Relaxed structures from a DFT study of an ordered monolayer of the thiol C10H5F17S (R-SH → RS* + H*, R = 1H,1H,2H,2H-perfluorodecyl, H* on a surface anion) on bare anatase TiO2(101)

They can include metastable forms, forms that only their symmetry keeps from distorting, and reference structures, such as a clean host or a free molecule. Many lattices were held, and may come from another functional. Learned potentials proposed many of the starting structures, and made any amorphous part.

A slab (20 C, 34 F, 10 H, 48 O, 2 S and 24 Ti atoms), relaxed in rev-vdW-DF2 with the first 18 atoms held:
138
Lattice="-9.4376 5.1237 0 -1.8875 -5.1237 0 0 0 48" pbc="T T F"
O -1.889 -3.598 1
O -7.552 1.525 1
O -3.777 1.525 1
O -7.552 -1.496 1.66
O -3.777 -1.496 1.66
O -9.44 3.627 1.66
Ti -5.664 -2.004 1.879
Ti -1.889 -2.004 1.879
Ti -7.551 3.12 1.879
Ti -1.89 -4.779 2.408
O -9.439 -0.04 2.402
O -5.664 -0.04 2.402
O -1.889 -0.04 2.402
Ti -7.552 0.345 2.408
Ti -3.777 0.345 2.408
O -5.664 -2.953 3.378
O -1.889 -2.953 3.378
O -7.552 2.171 3.378
O -7.552 -0.091 4.48
O -3.775 -0.088 4.469
O -9.44 5.029 4.483
Ti -1.889 -3.476 5.32
Ti -7.549 1.653 5.336
Ti -3.776 1.664 5.336
O -3.773 -3.054 5.39
O -9.44 2.066 5.395
O -5.665 2.069 5.395
O -5.665 -1.559 5.984
O -1.887 -1.559 5.983
Ti -3.772 -1.172 6.033
O -7.552 3.562 5.983
Ti -7.555 -1.179 6.056
Ti -9.441 3.928 6.073
O -1.877 -4.501 6.889
O -7.556 0.622 6.894
O -3.775 0.624 6.882
O -7.566 -1.593 8.035
O -3.773 -1.581 8.009
O -9.431 3.53 8.051
Ti -1.888 -4.924 8.808
Ti -7.546 0.199 8.859
Ti -3.774 0.217 8.856
O -5.665 0.597 8.923
O -1.881 0.601 8.91
O -9.437 0.6 8.952
O -5.662 -3.034 9.503
O -1.887 -3.031 9.519
Ti -3.766 -2.626 9.556
O -7.552 2.076 9.568
Ti -5.665 2.48 9.616
Ti -9.443 2.446 9.682
O -7.537 -0.863 10.429
O -3.766 -0.853 10.415
O -9.429 4.296 10.427
O -3.805 -3.081 11.508
O -5.631 2.033 11.577
O -9.477 2.098 11.634
Ti -9.448 3.92 12.316
Ti -7.519 -1.261 12.438
O -9.418 -0.801 12.445
Ti -3.776 -1.248 12.458
O -1.885 -0.876 12.467
O -5.652 -0.843 12.469
Ti -3.774 -4.016 13.027
O -1.909 -4.494 13.164
Ti -5.638 1.097 13.177
O -7.529 0.607 13.254
O -3.75 0.585 13.259
Ti -9.412 0.966 13.284
O -3.779 -2.408 13.909
O -5.657 2.774 13.948
O -9.324 2.858 14.006
H -8.768 3.275 14.718
H -6.78 -0.605 15.642
S -9.591 0.135 15.565
H -1.783 -3.196 15.674
S -5.585 0.037 15.736
H -0.671 0.32 15.668
C -1.729 -4.213 16.092
H -6.972 1.964 16.199
C -6.173 1.442 16.743
H -5.304 2.114 16.819
F -2.339 1.062 17.513
C -1.835 -4.179 17.613
F -3.108 -2.149 17.707
H -7.428 0.209 18.02
H -10.417 1.484 18.045
H -9.38 5.047 18.029
C -3.101 -3.483 18.078
C -6.635 0.968 18.121
F -8.31 2.654 18.275
H -5.801 0.52 18.683
C -7.212 2.114 18.932
F -6.297 3.141 19.068
C -3.235 -3.55 19.625
F -5.555 -2.947 19.628
F -1.496 0.251 19.96
F -2.053 -3.09 20.145
F -8.674 0.747 20.18
C -4.388 -2.752 20.316
F -4.09 -1.42 20.289
C -7.668 1.664 20.357
F -9.123 3.518 20.653
F -6.602 1.04 20.949
C -8.188 2.781 21.321
F -7.138 3.59 21.646
C -4.601 -3.217 21.806
F -3.421 0.742 21.773
F -6.375 -1.634 22.011
F -3.384 -3.45 22.374
F -9.969 1.579 22.402
C -5.364 -2.206 22.726
C -8.816 2.259 22.667
F -0.455 -0.768 23.034
F -4.493 -1.236 23.12
F -7.925 1.406 23.248
F -5.196 1.539 23.636
C -9.158 3.407 23.683
C -5.968 -2.892 24.005
F -7.994 3.971 24.121
F -3.158 1.358 24.51
F -1.844 -2.36 24.568
F -7.124 -0.893 24.605
C -9.979 2.935 24.939
C -6.366 -1.894 25.141
F -9.486 1.743 25.384
F -0.679 0.099 25.627
F -5.238 -1.354 25.682
F -6.483 2.123 25.909
C -0.491 -1.161 26.122
C -5.286 2.59 26.319
F -8.705 3.897 26.718
F -2.797 -1.067 26.788
F -4.588 1.573 26.874
C -1.567 -1.392 27.232
F -7.381 -1.582 27.258
F -1.57 -2.684 27.634
F -1.271 -0.606 28.292

A slab (20 C, 34 F, 10 H, 48 O, 2 S and 24 Ti atoms), relaxed in rev-vdW-DF2 with the first 18 atoms held:
138
Lattice="-5.6626 -5.1237 0 5.6626 -5.1237 0 0 0 48" pbc="T T F"
O -0.002 -8.722 1
O -1.889 -3.598 1
O 1.886 -3.598 1
O -1.889 -6.62 1.66
O 1.886 -6.62 1.66
O -0.002 -1.496 1.66
Ti -0.001 -7.128 1.879
Ti -1.889 -2.004 1.879
Ti 1.886 -2.004 1.879
Ti -0.002 -9.903 2.408
O -3.777 -5.164 2.402
O -0.002 -5.164 2.402
O 3.773 -5.164 2.402
Ti -1.89 -4.779 2.408
Ti 1.885 -4.779 2.408
O -0.001 -8.077 3.378
O -1.889 -2.953 3.378
O 1.886 -2.953 3.378
O -1.892 -5.211 4.477
O 1.887 -5.207 4.47
O -0.001 -0.091 4.486
Ti -0.007 -8.609 5.33
Ti -1.887 -3.465 5.336
Ti 1.885 -3.442 5.323
O -1.891 -8.175 5.392
O 1.884 -8.176 5.39
O -0.002 -3.048 5.397
O -3.776 -6.68 5.986
O -0.004 -6.676 5.974
O 3.771 -6.68 5.986
Ti 1.879 -6.305 6.021
Ti -1.881 -6.297 6.053
Ti -0.007 -1.183 6.097
O -0.01 -9.615 6.897
O -1.884 -4.5 6.89
O 1.877 -4.489 6.882
O -1.886 -6.712 8.036
O 1.876 -6.696 8.006
O 0.001 -1.583 8.051
Ti 1.88 -4.86 8.799
Ti -0.018 -10.073 8.858
Ti -1.887 -4.922 8.859
O -3.785 -4.515 8.912
O 3.767 -4.513 8.928
O -0.004 -4.527 8.955
O -0.004 -8.15 9.545
Ti 1.876 -7.77 9.526
O -1.894 -3.029 9.504
O 1.881 -3.032 9.543
Ti -1.88 -7.75 9.625
Ti -0.016 -2.66 9.724
O -1.921 -5.971 10.432
O 1.894 -5.964 10.403
O -0.022 -0.835 10.447
O 1.932 -8.177 11.523
O -1.879 -8.198 11.591
O -0.038 -3.065 11.611
Ti 1.84 -6.232 12.288
O -3.791 -5.943 12.446
O -0.031 -5.944 12.413
Ti -1.889 -6.386 12.472
O 3.753 -5.966 12.494
Ti -0.047 -1.3 12.45
Ti -3.793 -4.068 12.981
O 1.871 -4.506 13.195
Ti 3.795 -4.027 13.183
O 0.017 -9.626 13.263
O -1.949 -4.515 13.345
Ti -0.037 -4.063 13.412
O 1.772 -7.477 13.939
O -1.898 -7.481 13.969
O -0.046 -2.316 13.995
H 1.199 -7.098 14.661
S 0.231 -5.152 15.542
H 5.086 -5.565 15.618
S 3.785 -5.191 15.673
H -2.011 -3.178 15.685
H -2.097 -5.692 15.858
C -1.361 -5.112 16.438
H -1.178 -8.144 16.52
C -1.833 -3.671 16.654
F 1.67 -7.768 16.829
C 3.991 -3.898 16.959
H 2.125 -2.746 16.992
H -1.051 -3.087 17.162
H -1.196 -5.62 17.4
F -3.831 -4.756 17.447
C -3.141 -3.554 17.439
H 1.953 -4.42 17.55
C 2.624 -3.547 17.562
H 4.646 -4.342 17.719
C -2.957 -3.081 18.92
F -2.145 -1.972 18.908
C 2.784 -3.121 19.006
F 0.891 -1.685 19.011
F -2.02 -7.162 19.1
F 0.871 -6.704 19.066
F 0.509 -8.851 19.544
F -2.315 -4.086 19.589
F 0.593 -3.813 19.568
C 1.389 -7.814 19.677
F 3.348 -4.151 19.731
C 1.437 -2.74 19.699
C 1.553 -7.492 21.209
C 1.548 -2.36 21.218
F -3.228 -6.451 21.33
F 2.466 -6.486 21.336
F -0.261 -5.934 21.292
F -0.26 -0.805 21.273
F -0.684 -8.065 21.777
F -3.643 -3.486 21.835
F -0.702 -2.932 21.755
C 0.216 -7.05 21.916
F 2.031 -3.447 21.886
C 0.204 -1.922 21.905
C 0.35 -6.722 23.448
C 0.349 -1.602 23.442
F -1.473 -5.172 23.523
F 4.194 -5.176 23.519
F -4.405 -5.718 23.586
F 1.239 -5.697 23.601
F -1.905 -7.305 23.993
F -1.89 -2.177 24.037
F 0.823 -7.827 24.095
C -0.996 -6.297 24.131
F 0.81 -2.718 24.078
C -0.982 -1.161 24.149
C -0.905 -5.982 25.661
C -0.823 -0.824 25.672
F 0.074 -10.054 25.82
F 3.001 -4.394 25.816
F -0.066 -4.951 25.9
F -2.142 -5.639 26.09
F -0.362 -1.924 26.334
F -0.49 -7.061 26.359
F 2.596 -6.489 26.356
C 3.519 -5.502 26.387
F 3.81 -5.226 27.678

A slab (20 C, 34 F, 10 H, 48 O, 2 S and 24 Ti atoms), relaxed in rev-vdW-DF2 with the first 18 atoms held:
138
Lattice="-9.4376 5.1237 0 -1.8875 -5.1237 0 0 0 48" pbc="T T F"
O -1.889 -3.598 1
O -7.552 1.525 1
O -3.777 1.525 1
O -7.552 -1.496 1.66
O -3.777 -1.496 1.66
O -9.44 3.627 1.66
Ti -5.664 -2.004 1.879
Ti -1.889 -2.004 1.879
Ti -7.551 3.12 1.879
Ti -1.89 -4.779 2.408
O -9.439 -0.04 2.402
O -5.664 -0.04 2.402
O -1.889 -0.04 2.402
Ti -7.552 0.345 2.408
Ti -3.777 0.345 2.408
O -5.664 -2.953 3.378
O -1.889 -2.953 3.378
O -7.552 2.171 3.378
O -7.552 -0.092 4.481
O -3.774 -0.089 4.469
O -9.439 5.029 4.483
Ti -1.888 -3.479 5.319
Ti -7.549 1.651 5.336
Ti -3.776 1.665 5.335
O -3.772 -3.056 5.39
O -9.439 2.065 5.397
O -5.664 2.068 5.396
O -5.664 -1.56 5.983
O -1.887 -1.56 5.983
Ti -3.771 -1.175 6.031
O -7.551 3.561 5.984
Ti -7.555 -1.18 6.058
Ti -9.44 3.925 6.076
O -1.878 -4.502 6.89
O -7.555 0.621 6.896
O -3.776 0.624 6.881
O -7.566 -1.595 8.035
O -3.774 -1.582 8.006
O -9.429 3.529 8.052
Ti -1.885 -4.926 8.807
Ti -7.547 0.195 8.862
Ti -3.776 0.218 8.851
O -5.666 0.593 8.926
O -1.881 0.597 8.912
O -9.437 0.601 8.953
O -5.663 -3.036 9.497
O -1.887 -3.03 9.516
Ti -3.766 -2.629 9.551
O -7.552 2.072 9.575
Ti -5.666 2.477 9.618
Ti -9.444 2.445 9.69
O -7.545 -0.867 10.431
O -3.769 -0.857 10.413
O -9.422 4.297 10.429
O -3.806 -3.086 11.506
O -5.619 2.028 11.576
O -9.492 2.101 11.637
Ti -9.453 3.925 12.318
Ti -7.524 -1.272 12.444
Ti -3.779 -1.248 12.44
O -5.654 -0.857 12.468
O -1.89 -0.874 12.458
O -9.423 -0.805 12.458
Ti -3.777 -4.018 13.027
O -1.919 -4.5 13.182
O -7.533 0.609 13.218
Ti -5.645 1.088 13.179
O -3.751 0.572 13.273
Ti -9.408 0.964 13.287
O -3.78 -2.405 13.911
O -5.668 2.756 13.951
O -9.325 2.866 14.004
H -8.769 3.271 14.718
H -1.759 -3.137 15.463
H -4.562 -0.781 15.53
S -9.545 0.202 15.58
S -5.733 -0.107 15.654
H -2.458 -4.65 16.103
C -1.582 -3.982 16.143
H -4.676 1.98 16.338
C -5.168 1.15 16.865
H -7.02 2.303 17.053
H -4.448 0.651 17.527
C -1.353 -3.486 17.568
F -2.545 -1.395 17.568
H -9.895 2.277 17.618
C -6.389 1.628 17.657
F -3.73 -3.261 17.8
H -7.003 0.767 17.962
C -2.518 -2.675 18.114
H -10.618 0.785 18.244
F -7.209 -1.574 18.581
C -5.964 2.369 18.911
F -7.91 3.689 19.235
F -5.064 1.611 19.633
C -2.421 -2.553 19.659
F -4.646 -1.646 19.783
C -7.162 2.715 19.857
F -1.159 -2.104 19.953
F -7.941 1.596 19.98
F -2.553 -3.83 20.142
C -3.436 -1.62 20.413
F -2.963 -0.341 20.384
F -7.787 -0.871 21.137
C -6.769 3.212 21.291
F -10.422 -0.337 21.645
F -4.429 -3.18 21.887
C -3.62 -2.082 21.902
F -6.141 2.194 21.949
F -8.889 2.67 22.231
C -7.966 3.674 22.196
F -5.255 -0.38 22.255
F -2.391 -2.424 22.39
C -4.242 -1.038 22.886
F -3.276 -0.144 23.236
F -8.314 -0.343 23.659
C -7.551 4.007 23.678
F -5.992 -2.312 23.892
F -10.605 0.935 24.018
C -4.806 -1.71 24.193
F -0.426 -0.953 24.274
F -7.276 2.836 24.323
C -10.545 -0.345 24.485
F -3.921 -2.663 24.614
F -5.821 0.315 24.934
C -5.045 -0.717 25.378
F -3.848 -0.22 25.806
C -10.283 -0.282 26.028
F -9.011 0.169 26.243
F -6.951 -1.861 26.331
F -1.635 -3.169 26.468
C -5.741 -1.345 26.632
F -1.211 0.316 26.605
F -8.527 3.594 26.56
C -1.811 -4.461 26.819
F -4.97 -2.322 27.16
F -5.904 -0.372 27.557
F -10.978 0.537 28.139

A slab (10 C, 17 F, 5 H, 32 O, 1 S and 16 Ti atoms), relaxed in rev-vdW-DF2 with the first 12 atoms held:
81
Lattice="1.8875 5.1237 0 -7.5501 0 0 0 0 48" pbc="T T F"
O -3.777 1.525 1
O -0.002 1.525 1
O -5.664 3.627 1.66
O -1.889 3.627 1.66
Ti -3.776 3.12 1.878
Ti -0.001 3.12 1.878
Ti -3.777 0.345 2.408
Ti -0.002 0.345 2.408
O -3.777 5.083 2.402
O -0.002 5.083 2.402
O -3.776 2.171 3.378
O -0.001 2.171 3.378
O -5.667 5.034 4.479
O -1.89 5.036 4.473
Ti -3.781 1.664 5.338
Ti -0.004 1.652 5.337
O -5.668 2.069 5.396
O -1.891 2.07 5.393
O -3.78 3.566 5.978
O -0.005 3.568 5.983
Ti -1.89 3.951 6.035
Ti -5.669 3.946 6.056
O -3.783 0.622 6.889
O -0.005 0.619 6.893
O -5.665 3.526 8.035
O -1.899 3.532 8.016
Ti -3.787 0.207 8.86
Ti -0.006 0.187 8.861
O -5.672 0.586 8.937
O -1.897 0.589 8.923
O -3.784 2.077 9.53
O -0.008 2.082 9.517
Ti -5.676 2.476 9.621
Ti -1.892 2.485 9.561
O -1.898 4.249 10.426
O -5.676 4.255 10.437
O -1.88 2.015 11.528
O -5.68 2.007 11.573
Ti -1.897 3.868 12.448
Ti -5.673 3.838 12.462
O -0.012 4.247 12.466
O -3.789 4.259 12.471
Ti -1.897 1.086 13.05
Ti -5.693 1.061 13.168
O -3.768 0.568 13.262
O -0.031 0.562 13.32
O -5.687 2.736 13.948
O -1.917 2.705 13.93
H -2.96 4.069 15.351
H -5.589 4.134 15.623
S -5.355 0.164 15.684
H -0.401 1.483 16.165
C -5.032 4.682 16.395
F -0.399 4.881 16.525
C -0.161 0.742 16.949
H -4.766 3.991 17.205
F -2.874 2.149 17.441
C -1.465 0.236 17.534
H 0.407 1.257 17.739
C -2.264 1.314 18.341
F 0.653 4.293 18.384
F -2.194 4.915 18.734
F -5.002 2.373 18.977
F -1.37 2.058 19.065
C -3.314 0.735 19.36
C -4.279 1.798 19.986
F -6.302 0.584 20.337
F -2.618 0.146 20.373
F -3.524 2.76 20.594
C -5.314 1.23 21.031
F -6.257 3.428 21.126
F -0.725 1.813 21.743
F -4.711 0.335 21.86
C -5.96 2.357 21.918
C 0.281 1.917 22.654
F -5.043 2.74 22.855
F -7.068 0.697 23.237
F -0.303 4.161 23.281
C -0.205 2.902 23.769
F -1.427 2.503 24.19
F 0.636 2.901 24.823

A slab (10 C, 17 F, 5 H, 32 O, 1 S and 16 Ti atoms), relaxed in rev-vdW-DF2 with the first 12 atoms held:
81
Lattice="1.8875 5.1237 0 -7.5501 0 0 0 0 48" pbc="T T F"
O -3.777 1.525 1
O -0.002 1.525 1
O -5.664 3.627 1.66
O -1.889 3.627 1.66
Ti -3.776 3.12 1.878
Ti -0.001 3.12 1.878
Ti -3.777 0.345 2.408
Ti -0.002 0.345 2.408
O -3.777 5.083 2.402
O -0.002 5.083 2.402
O -3.776 2.171 3.378
O -0.001 2.171 3.378
O -5.665 5.033 4.476
O -1.889 5.035 4.471
Ti -3.779 1.66 5.339
Ti -0.002 1.65 5.338
O -5.666 2.066 5.395
O -1.889 2.067 5.394
O -3.778 3.565 5.976
O -0.002 3.566 5.979
Ti -1.889 3.949 6.031
Ti -5.668 3.944 6.051
O -3.78 0.616 6.889
O 0.001 0.614 6.892
O -5.664 3.519 8.028
O -1.893 3.526 8.013
Ti -3.779 0.196 8.862
Ti -0.001 0.179 8.864
O -5.665 0.574 8.937
O -1.889 0.582 8.918
O -3.778 2.072 9.518
O -0.002 2.072 9.517
Ti -5.669 2.47 9.607
Ti -1.887 2.478 9.555
O -5.674 4.24 10.434
O -1.879 4.237 10.427
O -1.891 1.991 11.52
O -5.662 1.989 11.563
Ti -5.663 3.808 12.471
Ti -1.892 3.833 12.462
O -3.775 4.233 12.452
O -0.002 4.209 12.48
Ti -1.883 1.053 13.034
Ti -5.667 1.033 13.137
O -3.758 0.531 13.29
O -0.019 0.546 13.273
O -5.645 2.696 13.948
O -1.904 2.666 13.927
S -3.881 5.099 15.64
H -3.837 1.438 15.776
H -6.67 0.904 16.028
H -1.167 4.114 16.068
C -4.326 0.736 16.468
F -1.341 0.803 16.674
C -1.502 4.736 16.918
H -4.699 1.293 17.336
F 1.182 3.452 17.455
C -2.169 0.188 17.604
H -2.027 4.073 17.624
C 0.561 4.248 18.381
F -2.53 1.171 18.505
F -7.051 0.64 18.759
F -4.274 3.169 19.032
F -0.304 3.466 19.102
C 1.61 4.83 19.398
C -4.98 3.77 20.036
F -2.942 4.97 20.35
F -0.967 0.316 20.402
F -5.739 2.828 20.671
C -3.934 4.352 21.063
F -3.012 2.147 21.205
F -0.978 3.763 21.779
F -6.413 0.149 21.872
C -3.296 3.238 21.974
C -1.981 3.682 22.697
F -4.214 2.885 22.923
F -2.172 4.913 23.259
F -1.396 1.449 23.358
C -1.493 2.715 23.827
F -0.271 3.121 24.237
F -2.331 2.732 24.883

A slab (10 C, 17 F, 5 H, 32 O, 1 S and 16 Ti atoms), relaxed in rev-vdW-DF2 with the first 12 atoms held:
81
Lattice="1.8875 5.1237 0 -7.5501 0 0 0 0 48" pbc="T T F"
O -3.777 1.525 1
O -0.002 1.525 1
O -5.664 3.627 1.66
O -1.889 3.627 1.66
Ti -3.776 3.12 1.878
Ti -0.001 3.12 1.878
Ti -3.777 0.345 2.408
Ti -0.002 0.345 2.408
O -3.777 5.083 2.402
O -0.002 5.083 2.402
O -3.776 2.171 3.378
O -0.001 2.171 3.378
O -5.664 5.035 4.474
O -1.892 5.033 4.484
Ti -3.779 1.644 5.317
Ti -0.002 1.661 5.338
O -5.662 2.066 5.396
O -1.892 2.07 5.394
O -3.778 3.568 5.986
O -0.002 3.563 5.979
Ti -5.661 3.949 6.043
Ti -1.894 3.924 6.086
O -3.762 0.628 6.891
O -0.013 0.626 6.889
O -5.676 3.545 8.02
O -1.887 3.54 8.052
Ti -3.778 0.209 8.803
Ti 0.002 0.222 8.861
O -5.662 0.613 8.909
O -1.891 0.606 8.963
O -3.777 2.1 9.528
O -0.005 2.092 9.544
Ti -5.659 2.504 9.578
Ti -1.899 2.451 9.703
O -5.637 4.272 10.422
O -1.893 4.312 10.428
O -5.678 2.043 11.539
O -1.909 2.119 11.642
Ti -1.879 3.929 12.306
O 0.015 4.365 12.415
Ti -5.643 3.9 12.464
O -3.768 4.267 12.466
Ti -5.67 1.124 13.074
O -3.802 0.611 13.257
O 0.037 0.585 13.316
Ti -1.91 0.974 13.356
O -5.684 2.751 13.927
O -1.731 2.862 13.992
H -1.372 3.244 14.823
S -2.121 0.224 15.571
H -0.023 1.418 15.751
H -5.154 4.019 16.021
F -5.191 0.604 16.433
C -0.596 0.75 16.414
C -5.398 4.69 16.863
H -0.912 1.333 17.289
F -2.646 3.341 17.321
C -5.99 0.092 17.448
H -5.931 4.097 17.62
C -3.267 4.154 18.234
F -6.233 1.145 18.312
F -3.356 0.58 18.621
F -0.512 3.132 18.851
F -4.134 3.382 18.961
C -2.22 4.747 19.248
C -1.235 3.698 19.865
F 0.799 4.9 20.199
F -4.805 0.198 20.269
F -1.974 2.726 20.478
C -0.198 4.28 20.903
F 0.729 2.078 21.04
F -4.795 3.684 21.646
F -2.682 0.074 21.711
C 0.434 3.163 21.813
C -5.809 3.607 22.551
F -0.492 2.801 22.75
F 1.545 4.841 23.107
F -5.236 1.376 23.229
C -5.339 2.644 23.69
F -4.122 3.049 24.12
F -6.192 2.666 24.734

A slab (20 C, 34 F, 10 H, 80 O, 2 S and 40 Ti atoms), relaxed in rev-vdW-DF2 with the first 30 atoms held:
186
Lattice="-7.5501 -10.2475 0 5.6626 -5.1237 0 0 0 48" pbc="T T F"
O -1.89 -13.846 1
O -3.777 -8.722 1
O -0.002 -8.722 1
O -1.89 -3.598 1
O 1.886 -3.598 1
O -3.777 -11.744 1.66
O -0.002 -11.744 1.66
O -1.889 -6.62 1.66
O 1.886 -6.62 1.66
O -0.002 -1.496 1.66
Ti -1.889 -12.252 1.878
Ti -3.776 -7.128 1.878
Ti -0.001 -7.128 1.878
Ti 3.774 -7.128 1.878
Ti 1.886 -2.004 1.878
Ti -1.89 -15.026 2.408
O -5.664 -10.288 2.402
O -1.889 -10.288 2.402
Ti -3.777 -9.903 2.408
Ti -0.002 -9.903 2.408
O -3.777 -5.164 2.402
O -0.002 -5.164 2.402
O 3.773 -5.164 2.402
Ti -1.89 -4.779 2.408
Ti 1.885 -4.779 2.408
O -1.889 -13.2 3.378
O -3.776 -8.077 3.378
O -0.002 -8.077 3.378
O -1.889 -2.953 3.378
O 1.886 -2.953 3.378
O -3.776 -10.341 4.478
O -0.003 -10.336 4.47
O -1.888 -5.214 4.472
O 1.887 -5.217 4.476
O 0.002 -0.09 4.469
Ti -1.89 -13.709 5.338
Ti -3.777 -8.597 5.34
Ti 0 -8.585 5.338
Ti -1.888 -3.466 5.337
Ti 1.89 -3.473 5.337
O -3.777 -13.305 5.393
O -5.663 -8.181 5.391
O -1.889 -8.179 5.391
O 1.887 -8.181 5.392
O 0 -3.06 5.395
O -5.663 -11.808 5.981
O -1.889 -11.809 5.98
Ti 0.001 -11.42 6.029
O -3.776 -6.682 5.977
O 0 -6.681 5.977
O 3.775 -6.684 5.976
Ti -1.89 -6.301 6.034
Ti 0.003 -1.175 6.028
Ti -3.778 -11.424 6.053
Ti 1.889 -6.303 6.051
O -1.892 -14.755 6.885
O -3.775 -9.635 6.891
O 0.003 -9.628 6.886
O -1.895 -4.508 6.889
O 1.895 -4.512 6.891
O -3.773 -11.856 8.036
O -0.004 -11.844 8.008
O -1.884 -6.727 8.013
O 1.888 -6.734 8.032
O -0.005 -1.6 8.006
Ti -1.894 -15.177 8.856
Ti -3.775 -10.08 8.871
Ti 0 -10.054 8.86
O -5.663 -9.671 8.916
O -1.888 -9.672 8.921
O 1.887 -9.676 8.935
Ti 1.892 -4.951 8.862
Ti -1.889 -4.931 8.856
O 3.775 -4.554 8.941
O 0 -4.55 8.915
O -1.89 -13.305 9.522
O -3.774 -8.173 9.497
O 0 -8.18 9.526
Ti -5.66 -7.776 9.548
O -1.888 -3.058 9.52
O 1.891 -3.056 9.511
Ti 0.007 -2.653 9.546
Ti -3.779 -12.903 9.625
Ti -1.894 -7.777 9.561
Ti 1.888 -7.782 9.617
O -3.772 -11.134 10.444
O -0.01 -11.133 10.422
O -1.888 -6.017 10.425
O 1.885 -6.009 10.436
O 0.008 -0.892 10.418
O -1.899 -8.268 11.533
O -5.634 -8.249 11.501
O 0.013 -3.136 11.5
O -3.789 -13.388 11.585
O 1.885 -8.258 11.576
Ti -0.002 -11.531 12.446
Ti -1.886 -6.408 12.44
Ti 0.011 -1.29 12.439
Ti -3.769 -11.587 12.509
O -5.649 -11.178 12.483
O -1.887 -11.157 12.485
Ti 1.887 -6.434 12.47
O -3.78 -6.004 12.463
O -0.004 -6.041 12.458
O 3.775 -6.033 12.476
Ti -5.645 -9.195 13.012
Ti 0.004 -4.067 13.018
Ti -1.913 -9.19 13.066
O -1.856 -14.82 13.188
Ti 1.877 -9.206 13.164
Ti 3.77 -4.107 13.161
O -3.781 -9.708 13.265
O -0.022 -9.706 13.299
O -1.867 -4.582 13.255
O 1.867 -4.588 13.288
O 0.01 -12.711 13.898
O -1.906 -7.558 13.927
O -0.01 -2.461 13.902
O -3.766 -12.706 13.985
O 1.879 -7.534 13.966
H -3.013 -6.237 15.308
H 3.294 -6.399 15.486
H 0.106 -11.323 15.557
F -2.378 -10.046 15.637
S 4.121 -5.326 15.611
S -3.473 -5.006 15.666
H -0.293 -8.715 15.846
H 1.386 -3.859 15.911
C 0.58 -10.68 16.312
C -0.287 -9.467 16.653
H 1.331 -5.486 16.66
F -4.674 -8.703 16.757
C 1.706 -4.455 16.781
C -1.718 -9.927 16.861
C 3.228 -4.445 16.925
H 3.62 -3.417 16.892
F -0.944 -3.282 16.948
H 0.769 -11.27 17.215
F -2.385 -7.696 17.33
F -1.76 -11.176 17.439
H 0.071 -8.973 17.569
F -4.323 -10.621 17.804
C -2.549 -8.984 17.772
C -4.094 -9.28 17.852
H 3.53 -4.898 17.879
F -0.823 -5.263 17.957
C 1.081 -3.86 18.03
F -1.263 -13.739 18.087
C -0.475 -3.939 18.054
F 1.45 -2.538 18.157
F 2.494 -7.653 18.34
F -1.998 -9.07 19.022
F -3.175 -4.631 19.067
C -4.759 -8.712 19.159
F -4.454 -7.377 19.215
F 1.543 -4.52 19.159
C -6.314 -8.929 19.268
C 2.93 -8.49 19.334
C -1.161 -3.334 19.327
F -3.44 -12.691 19.431
F -0.791 -2.023 19.431
F -6.508 -10.254 19.517
F 0.278 -7.297 19.634
F -1.08 -11.891 20.224
F -4.214 -9.333 20.245
C -1.339 -13.217 20.411
F 4.31 -4.447 20.365
F -0.708 -4.01 20.422
C -2.897 -13.378 20.476
F 0.279 -9.292 20.615
C 0.725 -8.004 20.715
C 2.296 -8.038 20.706
F -2.032 -6.833 21.01
F 2.766 -6.795 21.012
F -0.802 -13.607 21.607
F 2.655 -2.559 21.618
F 2.689 -8.915 21.674
C -3.555 -12.836 21.788
C 0.101 -7.354 21.998
F 0.439 -6.035 22.039
F -3.123 -11.583 22.059
F -1.884 -8.711 22.147
C -1.461 -7.432 22.08
F -3.269 -13.637 22.835
F 0.598 -7.977 23.106
F -1.86 -6.785 23.198
